Relaxed structures: amorphous Al0.7Sr0.3O1.35 on GaN

The learned potential PET-MAD made the insulator by melting and quenching. DFT then relaxed each cell, the stacks only partly.

A periodic stack with two interfaces, and hydrogen caps where the channel is cut (Al36Ga120H18N120O79Sr16), relaxed in r2SCAN:
389
Lattice="9.5674 5.5237 0 -9.5674 5.5237 0 0 0 48.1116" pbc="T T T"
Ga 1.543 2.729 0.017
Ga 4.726 2.803 0.038
Ga -3.224 5.566 0.033
Ga 3.203 5.513 0.05
Ga 0.009 5.539 0.368
N -3.17 1.835 0.613
N -0.043 1.822 0.628
N 3.163 1.829 0.645
N -7.952 4.606 0.615
N -4.8 4.627 0.64
N -3.218 7.4 0.613
N 3.218 7.385 0.579
N -1.621 4.644 0.66
N 1.589 4.596 0.705
N 4.808 4.619 0.651
N 7.96 4.603 0.65
N 0.014 7.387 0.674
Ga -0.009 1.832 2.576
Ga -7.965 4.612 2.56
Ga -4.798 4.605 2.574
Ga -1.617 4.595 2.634
Ga 1.612 4.591 2.647
Ga 4.802 4.607 2.584
Ga 7.965 4.614 2.568
Ga -6.38 7.353 2.578
Ga -3.194 7.375 2.582
Ga 0.003 7.393 2.63
Ga 3.196 7.375 2.559
Ga 6.378 7.353 2.554
N 0 0 3.237
N -4.784 2.762 3.237
N -1.595 2.762 3.237
N 1.595 2.762 3.237
N 4.784 2.762 3.237
N -6.378 5.524 3.237
N -3.189 5.524 3.237
N 0 5.524 3.237
N 3.189 5.524 3.237
N 6.378 5.524 3.237
N -1.595 8.286 3.237
N 1.595 8.286 3.237
Ga 0 0 5.194
Ga -4.784 2.762 5.194
Ga -1.595 2.762 5.194
Ga 1.595 2.762 5.194
Ga 4.784 2.762 5.194
Ga -6.378 5.524 5.194
Ga -3.189 5.524 5.194
Ga 0 5.524 5.194
Ga 3.189 5.524 5.194
Ga 6.378 5.524 5.194
Ga -1.595 8.286 5.194
Ga 1.595 8.286 5.194
N -3.189 1.841 5.835
N 0 1.841 5.835
N 3.189 1.841 5.835
N -7.973 4.603 5.835
N -4.784 4.603 5.835
N -1.595 4.603 5.835
N 1.595 4.603 5.835
N 4.784 4.603 5.835
N 7.973 4.603 5.835
N -3.189 7.365 5.835
N 0 7.365 5.835
N 3.189 7.365 5.835
Ga -3.189 1.841 7.792
Ga 0 1.841 7.792
Ga 3.189 1.841 7.792
Ga -7.973 4.603 7.792
Ga -4.784 4.603 7.792
Ga -1.595 4.603 7.792
Ga 1.595 4.603 7.792
Ga 4.784 4.603 7.792
Ga 7.973 4.603 7.792
Ga -3.189 7.365 7.792
Ga 0 7.365 7.792
Ga 3.189 7.365 7.792
N 0 0 8.432
N -4.784 2.762 8.432
N -1.595 2.762 8.432
N 1.595 2.762 8.432
N 4.784 2.762 8.432
N -6.378 5.524 8.432
N -3.189 5.524 8.432
N 0 5.524 8.432
N 3.189 5.524 8.432
N 6.378 5.524 8.432
N -1.595 8.286 8.432
N 1.595 8.286 8.432
Ga 0 0 10.389
Ga -4.784 2.762 10.389
Ga -1.595 2.762 10.389
Ga 1.595 2.762 10.389
Ga 4.784 2.762 10.389
Ga -6.378 5.524 10.389
Ga -3.189 5.524 10.389
Ga 0 5.524 10.389
Ga 3.189 5.524 10.389
Ga 6.378 5.524 10.389
Ga -1.595 8.286 10.389
Ga 1.595 8.286 10.389
N -3.189 1.841 11.029
N 0 1.841 11.029
N 3.189 1.841 11.029
N -7.973 4.603 11.029
N -4.784 4.603 11.029
N -1.595 4.603 11.029
N 1.595 4.603 11.029
N 4.784 4.603 11.029
N 7.973 4.603 11.029
N -3.189 7.365 11.029
N 0 7.365 11.029
N 3.189 7.365 11.029
H -3.189 1.841 12.049
H 0 1.841 12.049
H 3.189 1.841 12.049
H -7.973 4.603 12.049
H -1.595 4.603 12.049
H 4.784 4.603 12.049
H -3.189 7.365 12.049
H 0 7.365 12.049
H 3.189 7.365 12.049
H -3.189 1.841 16.009
H 0 1.841 16.009
H 3.189 1.841 16.009
H -7.973 4.603 16.009
H -1.595 4.603 16.009
H 4.784 4.603 16.009
H -3.189 7.365 16.009
H 0 7.365 16.009
H 3.189 7.365 16.009
N -3.189 1.841 17.029
N 0 1.841 17.029
N 3.189 1.841 17.029
N -7.973 4.603 17.029
N -4.784 4.603 17.029
N -1.595 4.603 17.029
N 1.595 4.603 17.029
N 4.784 4.603 17.029
N 7.973 4.603 17.029
N -3.189 7.365 17.029
N 0 7.365 17.029
N 3.189 7.365 17.029
Ga 0 0 17.669
Ga -4.784 2.762 17.669
Ga -1.595 2.762 17.669
Ga 1.595 2.762 17.669
Ga 4.784 2.762 17.669
Ga -6.378 5.524 17.669
Ga -3.189 5.524 17.669
Ga 0 5.524 17.669
Ga 3.189 5.524 17.669
Ga 6.378 5.524 17.669
Ga -1.595 8.286 17.669
Ga 1.595 8.286 17.669
N 0 0 19.626
N -4.784 2.762 19.626
N -1.595 2.762 19.626
N 1.595 2.762 19.626
N 4.784 2.762 19.626
N -6.378 5.524 19.626
N -3.189 5.524 19.626
N 0 5.524 19.626
N 3.189 5.524 19.626
N 6.378 5.524 19.626
N -1.595 8.286 19.626
N 1.595 8.286 19.626
Ga -3.189 1.841 20.266
Ga 0 1.841 20.266
Ga 3.189 1.841 20.266
Ga -7.973 4.603 20.266
Ga -4.784 4.603 20.266
Ga -1.595 4.603 20.266
Ga 1.595 4.603 20.266
Ga 4.784 4.603 20.266
Ga 7.973 4.603 20.266
Ga -3.189 7.365 20.266
Ga 0 7.365 20.266
Ga 3.189 7.365 20.266
N -3.189 1.841 22.223
N 0 1.841 22.223
N 3.189 1.841 22.223
N -7.973 4.603 22.223
N -4.784 4.603 22.223
N -1.595 4.603 22.223
N 1.595 4.603 22.223
N 4.784 4.603 22.223
N 7.973 4.603 22.223
N -3.189 7.365 22.223
N 0 7.365 22.223
N 3.189 7.365 22.223
Ga 0 0 22.863
Ga -4.784 2.762 22.863
Ga -1.595 2.762 22.863
Ga 1.595 2.762 22.863
Ga 4.784 2.762 22.863
Ga -6.378 5.524 22.863
Ga -3.189 5.524 22.863
Ga 0 5.524 22.863
Ga 3.189 5.524 22.863
Ga 6.378 5.524 22.863
Ga -1.595 8.286 22.863
Ga 1.595 8.286 22.863
N 0 0 24.82
N -4.784 2.762 24.82
N -1.595 2.762 24.82
N 1.595 2.762 24.82
N 4.784 2.762 24.82
N -6.378 5.524 24.82
N -3.189 5.524 24.82
N 0 5.524 24.82
N 3.189 5.524 24.82
N 6.378 5.524 24.82
N -1.595 8.286 24.82
N 1.595 8.286 24.82
Ga 0.003 1.828 25.442
Ga 3.189 1.843 25.406
Ga -3.191 7.372 25.411
Ga -4.792 4.59 25.46
Ga -1.588 4.611 25.462
Ga 1.6 4.615 25.457
Ga 4.791 4.613 25.475
Ga 0.005 7.367 25.47
Ga 3.194 7.368 25.53
Ga 6.371 7.364 25.479
Ga -1.598 10.121 25.491
Ga 1.59 10.115 25.501
N 3.177 1.866 27.309
N -3.223 7.369 27.319
N 0.006 1.802 27.384
N -3.176 1.851 27.439
N -4.805 4.576 27.401
N 1.605 4.627 27.398
N 4.822 4.628 27.434
N 0.01 7.353 27.408
N -1.595 10.082 27.448
N -1.588 4.631 27.458
N 3.221 7.36 27.545
N 1.598 10.082 27.485
Ga 1.595 2.749 27.924
Ga 4.779 2.762 27.939
Ga -3.236 5.56 27.928
Ga -1.57 2.765 27.968
Ga -6.383 5.569 28.006
Ga 3.214 5.498 28.126
Ga 6.414 5.528 28.124
Ga 0.032 5.555 28.068
Ga -1.623 8.213 28.052
Ga 0.003 10.999 28.101
Ga -4.738 2.777 28.189
Ga 1.571 8.23 28.185
O -1.224 2.713 29.845
O 4.511 2.673 29.776
O 1.574 2.997 29.785
O -3.569 5.723 29.764
O -6.37 5.913 29.777
O -1.796 7.752 29.779
O 3.323 5.175 29.963
O 0.14 5.411 29.992
O 9.419 5.511 29.954
O 6.653 5.767 29.959
O 1.381 8.028 30.015
O -4.449 2.887 30.055
Al -1.431 1.069 30.503
Al 3.127 3.512 30.451
Al 0.098 3.709 30.535
Al -4.956 6.592 30.664
Al -3.868 4.308 30.878
Al -2.165 6.487 31.017
Al 0.792 6.768 31.138
Sr -7.645 4.588 31.241
O -2.322 4.736 31.625
Sr 4.65 6.271 31.642
Sr -1.898 9.412 31.55
O -5.118 5.118 31.823
O -3.627 7.358 31.816
O -0.746 7.078 32.003
O 3.299 2.861 32.131
O -1.495 0.994 32.235
O 0.42 3.419 32.175
O 2.087 6.536 32.335
O 5.725 4.425 32.908
O 1.299 0.872 33.009
Al 1.701 2.619 33.046
Al -4.584 8.392 32.991
Al -0.366 0.574 33.547
Sr -1.652 3.419 33.464
O 2.268 9.04 33.509
Al 2.336 7.29 33.902
O -0.532 9.878 33.881
Sr -5.984 5.553 34.108
Sr -1.472 6.917 34.42
O -4.637 7.442 34.419
O 1.782 3.076 34.667
O -0.435 4.899 34.691
Al 0.977 9.384 34.681
O -1.11 1.449 34.866
O 3.65 6.676 34.861
O 0.896 7.625 35.07
Sr 6.736 4.859 35.419
Al 0.827 4.123 35.609
O 4.49 4.14 35.864
O -8.099 4.957 35.9
O -2.773 8.002 36.114
O -5.289 4.527 36.155
Al -4.779 7.978 36.209
Al 3.695 5.592 36.269
Al -1.339 2.036 36.496
O 1.902 5.3 36.498
O -2.931 2.817 36.693
Al 1.031 6.858 36.679
O -6.138 6.963 36.792
O -0.303 3.426 36.875
Al -6.697 5.329 36.902
Al -4.013 4.117 37.224
O -0.56 6.384 37.165
O 7.74 6.21 37.495
O -2.86 5.431 37.682
O 4.985 5.855 37.746
Al -2.555 7.347 37.74
Al -1.129 4.835 37.761
O 2.027 7.666 37.782
O -4.194 8.185 38.12
Al 6.179 7.206 38.213
O -4.743 3.055 38.445
O -7.022 4.794 38.55
Al 4.996 4.292 38.818
Al 3.078 8.618 38.808
Sr -0.087 10.404 38.814
O -1.576 8.111 38.942
O 3.397 4.16 39.415
O -0.585 4.435 39.351
Sr -6.395 7.254 39.489
O -2.527 2.311 39.641
Sr 1.631 5.681 39.621
O 0.348 1.578 39.925
Al -0.928 2.856 40.028
O 6.228 4.454 40.157
O 2.812 7.839 40.313
Al -2.075 8.641 40.508
O -0.636 9.529 40.995
O -5.227 6.112 41.414
Al 0.639 1.856 41.666
Sr -3.729 3.456 41.748
O 2.188 2.602 41.768
O -0.685 3.044 41.828
Al 5.782 5.079 41.788
O 4.992 6.609 41.824
Al 3.316 7.176 41.823
O -2.733 7.678 41.79
O 2.37 5.668 42.005
Al -4.369 7.354 42.27
O 4.704 3.71 42.4
Al 2.928 4.034 42.451
Al -0.677 10.178 42.585
O 0.439 0.512 42.763
O 7.188 5.164 42.875
O 3.425 8.495 42.987
Sr -6.723 5.31 43.263
O -2.687 3.818 43.92
Sr -0.267 4.337 43.851
O -4.598 6.875 43.966
O -0.362 9.198 43.981
O 2.379 4.001 44.095
Sr -3.014 8.994 44.656
Sr -1.463 1.098 44.9
Sr 3.396 7.274 45.059
Al -3.137 3.888 45.584
Al -4.83 6.529 45.633
Al 2.883 3.672 45.699
Al 0.023 9.099 45.66
O 6.466 5.438 46.141
O -6.211 5.622 46.137
O 4.475 2.717 46.238
O -4.491 2.962 46.24
O 1.476 8.258 46.225
O 1.493 2.879 46.344
O -1.656 3.174 46.286
O -3.395 5.591 46.25
O -1.387 8.221 46.306
O -0.004 10.764 46.276
O 3.15 5.266 46.373
Ga 6.395 5.516 47.946
Ga -6.401 5.523 47.977
Ga -4.724 2.798 48.069
Ga -1.594 2.789 48.088
Ga -1.602 8.304 48.102
Ga 1.612 8.296 48.065
Ga -0.009 11.017 48.079

A periodic stack with two interfaces, and hydrogen caps where the channel is cut (Al36Ga120H18N120O79Sr16), relaxed in r2SCAN:
389
Lattice="9.5674 5.5237 0 -9.5674 5.5237 0 0 0 48.6524" pbc="T T T"
Ga -4.77 2.759 0.001
Ga 6.375 5.529 0.042
Ga -3.172 5.515 0.063
Ga -0.014 5.568 0.1
Ga -1.584 2.761 0.164
Ga 3.17 5.558 0.168
N 0.05 1.828 0.615
N 3.173 1.868 0.585
N -7.947 4.626 0.613
N 7.978 4.623 0.636
N -3.201 7.375 0.589
N -4.76 4.603 0.679
N -1.581 4.632 0.717
N 1.572 4.616 0.668
N 4.771 4.601 0.669
N -0.003 7.399 0.65
N 3.188 7.4 0.664
N 6.369 7.362 0.682
Ga 0.02 1.83 2.575
Ga 3.186 1.847 2.553
Ga -7.97 4.61 2.567
Ga -4.783 4.603 2.603
Ga -1.595 4.612 2.639
Ga 1.587 4.595 2.612
Ga 4.788 4.596 2.607
Ga 7.978 4.607 2.577
Ga -3.191 7.372 2.568
Ga -0.001 7.376 2.591
Ga 3.187 7.38 2.608
Ga 6.369 7.362 2.614
N 0 0 3.237
N -4.784 2.762 3.237
N -1.595 2.762 3.237
N 1.595 2.762 3.237
N 4.784 2.762 3.237
N -6.378 5.524 3.237
N -3.189 5.524 3.237
N 0 5.524 3.237
N 3.189 5.524 3.237
N 6.378 5.524 3.237
N -1.595 8.286 3.237
N 1.595 8.286 3.237
Ga 0 0 5.194
Ga -4.784 2.762 5.194
Ga -1.595 2.762 5.194
Ga 1.595 2.762 5.194
Ga 4.784 2.762 5.194
Ga -6.378 5.524 5.194
Ga -3.189 5.524 5.194
Ga 0 5.524 5.194
Ga 3.189 5.524 5.194
Ga 6.378 5.524 5.194
Ga -1.595 8.286 5.194
Ga 1.595 8.286 5.194
N -3.189 1.841 5.834
N 0 1.841 5.834
N 3.189 1.841 5.834
N -7.973 4.603 5.834
N -4.784 4.603 5.834
N -1.595 4.603 5.834
N 1.595 4.603 5.834
N 4.784 4.603 5.834
N 7.973 4.603 5.834
N -3.189 7.365 5.834
N 0 7.365 5.834
N 3.189 7.365 5.834
Ga -3.189 1.841 7.791
Ga 0 1.841 7.791
Ga 3.189 1.841 7.791
Ga -7.973 4.603 7.791
Ga -4.784 4.603 7.791
Ga -1.595 4.603 7.791
Ga 1.595 4.603 7.791
Ga 4.784 4.603 7.791
Ga 7.973 4.603 7.791
Ga -3.189 7.365 7.791
Ga 0 7.365 7.791
Ga 3.189 7.365 7.791
N 0 0 8.432
N -4.784 2.762 8.432
N -1.595 2.762 8.432
N 1.595 2.762 8.432
N 4.784 2.762 8.432
N -6.378 5.524 8.432
N -3.189 5.524 8.432
N 0 5.524 8.432
N 3.189 5.524 8.432
N 6.378 5.524 8.432
N -1.595 8.286 8.432
N 1.595 8.286 8.432
Ga 0 0 10.389
Ga -4.784 2.762 10.389
Ga -1.595 2.762 10.389
Ga 1.595 2.762 10.389
Ga 4.784 2.762 10.389
Ga -6.378 5.524 10.389
Ga -3.189 5.524 10.389
Ga 0 5.524 10.389
Ga 3.189 5.524 10.389
Ga 6.378 5.524 10.389
Ga -1.595 8.286 10.389
Ga 1.595 8.286 10.389
N -3.189 1.841 11.029
N 0 1.841 11.029
N 3.189 1.841 11.029
N -7.973 4.603 11.029
N -4.784 4.603 11.029
N -1.595 4.603 11.029
N 1.595 4.603 11.029
N 4.784 4.603 11.029
N 7.973 4.603 11.029
N -3.189 7.365 11.029
N 0 7.365 11.029
N 3.189 7.365 11.029
H -3.189 1.841 12.049
H 0 1.841 12.049
H 3.189 1.841 12.049
H -7.973 4.603 12.049
H -1.595 4.603 12.049
H 4.784 4.603 12.049
H -3.189 7.365 12.049
H 0 7.365 12.049
H 3.189 7.365 12.049
H -3.189 1.841 16.009
H 0 1.841 16.009
H 3.189 1.841 16.009
H -7.973 4.603 16.009
H -1.595 4.603 16.009
H 4.784 4.603 16.009
H -3.189 7.365 16.009
H 0 7.365 16.009
H 3.189 7.365 16.009
N -3.189 1.841 17.029
N 0 1.841 17.029
N 3.189 1.841 17.029
N -7.973 4.603 17.029
N -4.784 4.603 17.029
N -1.595 4.603 17.029
N 1.595 4.603 17.029
N 4.784 4.603 17.029
N 7.973 4.603 17.029
N -3.189 7.365 17.029
N 0 7.365 17.029
N 3.189 7.365 17.029
Ga 0 0 17.669
Ga -4.784 2.762 17.669
Ga -1.595 2.762 17.669
Ga 1.595 2.762 17.669
Ga 4.784 2.762 17.669
Ga -6.378 5.524 17.669
Ga -3.189 5.524 17.669
Ga 0 5.524 17.669
Ga 3.189 5.524 17.669
Ga 6.378 5.524 17.669
Ga -1.595 8.286 17.669
Ga 1.595 8.286 17.669
N 0 0 19.626
N -4.784 2.762 19.626
N -1.595 2.762 19.626
N 1.595 2.762 19.626
N 4.784 2.762 19.626
N -6.378 5.524 19.626
N -3.189 5.524 19.626
N 0 5.524 19.626
N 3.189 5.524 19.626
N 6.378 5.524 19.626
N -1.595 8.286 19.626
N 1.595 8.286 19.626
Ga -3.189 1.841 20.266
Ga 0 1.841 20.266
Ga 3.189 1.841 20.266
Ga -7.973 4.603 20.266
Ga -4.784 4.603 20.266
Ga -1.595 4.603 20.266
Ga 1.595 4.603 20.266
Ga 4.784 4.603 20.266
Ga 7.973 4.603 20.266
Ga -3.189 7.365 20.266
Ga 0 7.365 20.266
Ga 3.189 7.365 20.266
N -3.189 1.841 22.223
N 0 1.841 22.223
N 3.189 1.841 22.223
N -7.973 4.603 22.223
N -4.784 4.603 22.223
N -1.595 4.603 22.223
N 1.595 4.603 22.223
N 4.784 4.603 22.223
N 7.973 4.603 22.223
N -3.189 7.365 22.223
N 0 7.365 22.223
N 3.189 7.365 22.223
Ga 0 0 22.863
Ga -4.784 2.762 22.863
Ga -1.595 2.762 22.863
Ga 1.595 2.762 22.863
Ga 4.784 2.762 22.863
Ga -6.378 5.524 22.863
Ga -3.189 5.524 22.863
Ga 0 5.524 22.863
Ga 3.189 5.524 22.863
Ga 6.378 5.524 22.863
Ga -1.595 8.286 22.863
Ga 1.595 8.286 22.863
N 0 0 24.82
N -4.784 2.762 24.82
N -1.595 2.762 24.82
N 1.595 2.762 24.82
N 4.784 2.762 24.82
N -6.378 5.524 24.82
N -3.189 5.524 24.82
N 0 5.524 24.82
N 3.189 5.524 24.82
N 6.378 5.524 24.82
N -1.595 8.286 24.82
N 1.595 8.286 24.82
Ga 3.17 1.834 25.408
Ga 4.786 4.632 25.443
Ga 7.973 4.602 25.437
Ga -3.174 7.346 25.424
Ga 1.585 10.117 25.434
Ga -3.188 1.848 25.48
Ga -0.012 1.849 25.515
Ga -4.777 4.594 25.462
Ga -1.582 4.603 25.522
Ga 1.584 4.609 25.476
Ga 0.012 7.348 25.496
Ga 3.19 7.374 25.461
N -1.601 10.098 27.339
N 1.571 10.099 27.346
N -4.782 4.571 27.399
N 1.593 4.603 27.398
N 4.783 4.624 27.447
N -3.203 7.331 27.395
N -6.381 7.355 27.351
N 3.181 7.367 27.406
N 6.353 7.364 27.409
N -0.019 1.848 27.52
N -1.579 4.616 27.479
N 0.02 7.316 27.464
Ga 4.776 2.763 27.705
Ga -6.385 5.495 27.948
Ga 3.162 5.533 28.034
Ga -1.59 8.258 27.988
Ga 1.589 8.285 28.048
Ga -0.02 11.01 27.994
Ga 1.62 2.767 28.089
Ga -3.21 5.498 28.101
Ga 6.422 5.542 28.08
Ga 4.765 8.262 28.059
Ga -1.655 2.769 28.2
Ga 0.031 5.477 28.223
O -6.686 5.57 29.702
O 2.067 3.059 29.814
O 6.763 5.474 29.83
O -1.698 8.262 29.794
O -0.014 10.552 29.814
O -2.113 2.889 29.948
O -3.402 5.411 29.923
O 3.008 5.806 29.881
O 1.862 8.459 29.936
O 4.626 8.271 29.99
O 0.277 5.343 30.072
Al -1.602 9.888 30.416
Al -7.956 4.652 30.461
Al -3.514 3.767 30.572
Al 1.82 4.594 30.629
Al 3.147 7.423 30.648
Sr -1.701 6.526 31.421
Sr -6.169 7.145 31.424
O -7.788 5.204 32.046
Sr -2.26 1.377 32.103
O -1.761 9.922 32.111
O 2.48 4.212 32.224
O -3.348 3.714 32.272
O 2.775 7.001 32.328
O -4.046 8.061 32.448
O 5.269 5.422 32.602
Al 6.303 4.036 32.953
Al 3.566 5.429 32.964
O -5.399 5.876 33.339
O -0.124 1.017 33.546
Al 0.791 10.558 33.456
O 0.51 8.815 33.563
O -2.547 6.128 33.731
Al -2.824 4.364 33.812
Al 1.871 7.748 33.818
Al -4.128 6.993 33.864
O -1.444 3.434 34.25
Al -5.909 4.709 34.532
O 3.242 8.554 34.51
O -2.765 9.136 34.6
Sr 2.232 2.698 34.692
O 3.491 5.328 34.689
Al -0.995 1.878 34.843
O 1.116 6.514 34.831
O -7.629 5.379 34.922
O 7.102 6.447 34.958
O -4.117 4.273 35.067
O -4.972 7.506 35.339
Sr -1.013 7.516 35.346
Al 7.22 4.869 35.722
Sr 4.932 7.198 35.803
Al 2.204 5.588 35.884
O 0.06 1.683 36.228
Al -8.765 5.593 36.315
O -0.668 10.099 36.295
O 1.831 4.041 36.539
Al -3.568 4.688 36.719
O -2.787 6.271 36.768
Al -4.378 7.063 36.911
O 2.833 6.684 37.093
O 6.208 5.136 37.161
O -5.182 5.396 37.235
O -3.037 3.17 37.382
O -7.813 5.806 37.747
O -4.693 8.238 38.148
Sr 8.053 6.365 38.265
Sr 2.395 2.658 38.357
Al -6.502 4.768 38.394
Al 2.768 7.532 38.546
Al 5.583 4.28 38.594
O 4.125 8.64 38.702
O 1.704 8.961 38.839
Al -3.694 3.14 39.032
O 4.407 5.206 39.542
O 7.037 4.251 39.644
O -3.465 4.762 39.608
O -6.069 5.825 39.811
O -2.787 1.966 39.894
O 2.078 6.767 40.034
Sr -1.322 5.231 40.422
Al 1.218 8.344 40.446
O 2.106 3.805 40.509
Al -4.357 5.982 40.451
Al 3.006 5.312 40.563
O -3.069 7.102 40.731
O -0.427 7.959 40.947
Al -2.157 8.575 40.896
Al -6.804 5.508 41.414
Sr 6.024 6.003 41.569
O 1.903 9.507 41.584
O 1.543 1.174 41.82
Al 1.507 2.945 41.939
O -0.064 3.74 42.093
O -5.142 5.683 42.091
O 3.508 5.744 42.195
O -2.671 4.348 42.392
O -2.352 9.513 42.377
Sr -0.178 10.494 42.652
Al -1.456 3.269 43.064
O -1.697 1.534 43.228
O 2.547 3.217 43.346
Al -3.874 5.247 43.307
Al 3.104 4.838 43.609
Sr -0.565 6.397 43.722
O -3.036 6.578 44.054
O -4.847 4.386 44.524
O -0.126 8.872 44.455
O -1.179 4.093 44.632
O 4.554 4.844 44.617
O 1.796 5.603 44.608
Sr -2.881 8.748 44.666
Sr 3.082 7.848 45.121
Sr -6.406 7.309 45.254
Sr -1.761 1.149 45.584
Al -4.607 4.563 46.233
Al 1.553 4.843 46.191
Al 0.007 9.114 46.172
Al -1.493 4.43 46.278
Al 4.619 4.785 46.346
O 1.687 3.146 46.69
O 4.719 3.07 46.746
O -0.027 10.827 46.724
O -4.852 2.922 46.832
O -3.028 5.184 46.842
O -0.041 5.368 46.845
O -5.912 5.58 46.846
O 1.468 8.344 46.801
O -1.473 8.382 46.79
O 3.09 5.534 46.928
O 6.097 5.541 46.864
O -1.523 2.881 47.028
Ga 1.591 2.804 48.544
Ga 4.771 2.767 48.583
Ga -9.549 5.515 48.575
Ga -6.338 5.53 48.636
Ga -1.608 8.308 48.595
Ga 1.606 8.306 48.631
